Relaxed structures from a DFT study of XeF2 adsorbed on a free sheet of graphene

They can include metastable forms and reference structures, such as a clean host or a free molecule. Learned potentials proposed many of the starting structures, and made any amorphous part.

A slab (C50F2Xe), relaxed in r2SCAN+rVV10 with the first atom held:
53
Lattice="12.2736 0 0 -6.1368 10.6293 0 0 0 21" pbc="T T F"
C 0 0 5.001
C 2.455 0 5.006
C 4.909 0 5.002
C 7.364 0 4.993
C 9.819 -0.001 4.989
C 0.001 1.417 4.989
C 2.455 1.417 5.002
C 4.91 1.417 5
C 7.364 1.417 4.985
C 9.819 1.417 4.972
C -1.226 2.126 4.971
C 1.228 2.126 4.994
C 3.682 2.126 5.001
C 6.137 2.126 4.992
C 8.591 2.126 4.97
C -1.227 3.543 4.966
C 1.228 3.543 4.991
C 3.682 3.543 5
C 6.137 3.544 4.993
C 8.591 3.544 4.971
C -2.455 4.253 4.969
C 0.001 4.252 4.981
C 2.455 4.252 4.998
C 4.91 4.252 5
C 7.364 4.253 4.987
C -2.455 5.67 4.986
C 0 5.669 4.99
C 2.455 5.669 5
C 4.91 5.669 5.004
C 7.365 5.669 4.997
C -3.682 6.378 4.997
C -1.228 6.378 4.992
C 1.228 6.378 4.998
C 3.682 6.378 5.004
C 6.137 6.378 5.005
C -3.682 7.795 5.005
C -1.227 7.795 5
C 1.228 7.795 5
C 3.683 7.795 5.005
C 6.137 7.795 5.008
C -4.909 8.504 5.009
C -2.455 8.504 5.004
C 0 8.504 5.001
C 2.455 8.504 5.001
C 4.91 8.504 5.006
C -4.91 9.921 5.008
C -2.455 9.921 5.005
C 0 9.921 4.999
C 2.455 9.921 4.995
C 4.91 9.921 5
F 10.892 1.092 8.277
Xe 9.902 2.828 8.311
F 8.915 4.564 8.317

A slab (C50F2Xe), relaxed in r2SCAN+rVV10 with the first atom held:
53
Lattice="12.2736 0 0 -6.1368 10.6293 0 0 0 21" pbc="T T F"
C 0 0 5.001
C 2.455 0 5.021
C 4.909 0 5.031
C 7.364 0 5.024
C 9.818 0 5.012
C 0 1.417 5.01
C 2.455 1.417 5.022
C 4.909 1.417 5.034
C 7.364 1.417 5.032
C 9.819 1.417 5.021
C -1.228 2.125 5.019
C 1.227 2.126 5.017
C 3.682 2.126 5.03
C 6.137 2.126 5.037
C 8.591 2.126 5.031
C -1.227 3.542 5.025
C 1.227 3.543 5.018
C 3.682 3.543 5.027
C 6.136 3.543 5.038
C 8.591 3.543 5.036
C -2.455 4.251 5.033
C 0 4.251 5.02
C 2.454 4.251 5.017
C 4.909 4.251 5.032
C 7.364 4.251 5.038
C -2.455 5.668 5.033
C 0 5.668 5.015
C 2.455 5.668 5.005
C 4.909 5.668 5.025
C 7.364 5.669 5.035
C -3.682 6.377 5.034
C -1.228 6.377 5.024
C 1.227 6.377 4.999
C 3.682 6.377 5.009
C 6.137 6.377 5.028
C -3.682 7.795 5.029
C -1.228 7.795 5.024
C 1.227 7.795 4.999
C 3.682 7.795 5.004
C 6.137 7.795 5.019
C -4.91 8.503 5.02
C -2.455 8.503 5.028
C -0.001 8.504 5.016
C 2.454 8.504 5.001
C 4.91 8.504 5.009
C -4.909 9.921 5.012
C -2.455 9.921 5.028
C 0 9.921 5.025
C 2.454 9.921 5.012
C 4.909 9.921 5.005
F 2.131 9.077 8.35
F 2.242 5.084 8.356
Xe 2.19 7.08 8.367

A slab (C50F2Xe), relaxed in r2SCAN+rVV10 with the first atom held:
53
Lattice="12.2736 0 0 -6.1368 10.6293 0 0 0 21" pbc="T T F"
C 0 0 5.001
C 6.115 3.535 4.837
C 8.57 3.536 4.842
C 7.343 4.244 4.826
C 7.342 5.662 4.833
C 8.566 6.369 4.849
C 2.427 1.408 4.94
C 4.882 1.416 4.877
C 7.342 1.412 4.861
C 9.799 1.408 4.94
C 3.665 2.119 4.927
C 6.114 2.122 4.853
C 8.568 2.12 4.866
C -1.247 3.535 4.946
C 3.66 3.543 4.925
C 4.889 4.245 4.859
C 9.795 4.245 4.868
C -2.478 5.66 4.862
C -0.026 5.656 4.949
C 4.888 5.661 4.865
C -1.252 6.369 4.887
C 3.664 6.368 4.897
C 6.115 6.369 4.854
C -3.712 7.79 4.871
C -1.25 7.79 4.876
C 1.212 7.784 4.939
C 3.666 7.786 4.943
C 6.108 7.784 4.913
C -2.476 8.498 4.864
C -0.025 8.498 4.897
C 7.344 8.492 4.915
C -4.933 9.919 4.928
C -2.476 9.913 4.863
C -0.024 9.913 4.877
C 2.436 9.92 4.942
C -3.705 10.623 4.885
C -1.251 10.621 4.867
C 1.205 10.625 4.885
C 9.779 0.003 5.002
C -0.011 1.404 4.997
C 1.21 2.096 5.018
C 11.022 2.12 4.987
C -0.04 4.255 5.012
C 2.453 4.257 5.005
C 2.437 5.657 4.95
C 1.206 6.372 4.965
C 2.432 8.495 4.959
C 4.887 8.472 4.992
C 1.208 3.538 5.341
C 4.887 9.91 5.325
F 4.897 9.903 6.839
F 1.217 3.537 6.853
Xe 10.144 2.628 8.571

A slab (C50F2Xe), relaxed in r2SCAN+rVV10 with the first atom held:
53
Lattice="12.2736 0 0 -6.1368 10.6293 0 0 0 21" pbc="T T F"
C 0 0 5.001
C 2.455 0.001 5.009
C 4.909 0.001 5.018
C 7.364 0.001 5.017
C 9.818 0 5.008
C 0 1.417 4.984
C 2.455 1.417 5.001
C 4.909 1.417 5.017
C 7.364 1.418 5.016
C 9.818 1.418 5
C -1.228 2.126 4.984
C 1.228 2.126 4.987
C 3.682 2.126 5.01
C 6.136 2.126 5.018
C 8.591 2.127 5.009
C -1.229 3.544 4.987
C 1.227 3.543 4.99
C 3.682 3.543 5.011
C 6.137 3.543 5.018
C 8.591 3.544 5.008
C -2.456 4.253 5.001
C -0.001 4.252 4.99
C 2.455 4.252 5.005
C 4.909 4.252 5.017
C 7.364 4.252 5.016
C -2.455 5.669 5.01
C -0.001 5.67 5.006
C 2.454 5.669 5.012
C 4.909 5.669 5.019
C 7.364 5.669 5.018
C -3.683 6.378 5.017
C -1.228 6.378 5.012
C 1.227 6.378 5.012
C 3.682 6.378 5.017
C 6.136 6.378 5.019
C -3.682 7.795 5.018
C -1.228 7.795 5.018
C 1.227 7.795 5.017
C 3.682 7.795 5.018
C 6.137 7.795 5.018
C -4.91 8.504 5.016
C -2.455 8.504 5.018
C -0.001 8.504 5.019
C 2.454 8.504 5.018
C 4.909 8.504 5.016
C -4.909 9.921 5.009
C -2.455 9.921 5.016
C -0.001 9.921 5.019
C 2.454 9.921 5.016
C 4.909 9.921 5.008
F 1.657 1.698 8.332
Xe -0.065 2.709 8.345
F -1.79 3.716 8.334

A slab (C50F2Xe), relaxed in r2SCAN+rVV10 with the first atom held:
53
Lattice="12.2736 0 0 -6.1368 10.6293 0 0 0 21" pbc="T T F"
C 0 0 5.001
C 2.454 0 5.004
C 4.909 0 5.005
C 7.364 0 5.005
C 9.819 0 5.002
C 0 1.417 4.994
C 2.455 1.417 5.004
C 4.909 1.417 5.008
C 7.364 1.417 5.005
C 9.819 1.417 4.995
C -1.228 2.125 4.986
C 1.228 2.126 4.996
C 3.682 2.126 5.007
C 6.137 2.126 5.008
C 8.591 2.126 4.997
C -1.227 3.543 4.972
C 1.228 3.543 4.991
C 3.682 3.543 5.008
C 6.137 3.543 5.008
C 8.591 3.543 4.991
C -2.456 4.252 4.974
C 0.001 4.251 4.975
C 2.455 4.252 5.001
C 4.909 4.252 5.01
C 7.364 4.252 5.001
C -2.456 5.669 4.975
C 0.001 5.669 4.977
C 2.455 5.669 5.002
C 4.909 5.669 5.01
C 7.364 5.669 5
C -3.683 6.378 4.991
C -1.228 6.378 4.974
C 1.228 6.378 4.993
C 3.682 6.377 5.008
C 6.137 6.377 5.007
C -3.683 7.795 4.997
C -1.227 7.795 4.989
C 1.228 7.795 4.998
C 3.682 7.795 5.007
C 6.137 7.795 5.007
C -4.91 8.503 5.004
C -2.455 8.504 4.996
C 0 8.504 4.997
C 2.455 8.503 5.005
C 4.909 8.503 5.007
C -4.909 9.921 5.003
C -2.455 9.921 5.003
C 0 9.921 5.004
C 2.455 9.921 5.005
C 4.909 9.921 5.003
F 0.739 4.813 8.326
Xe -1.255 4.925 8.319
F 9.024 5.036 8.284
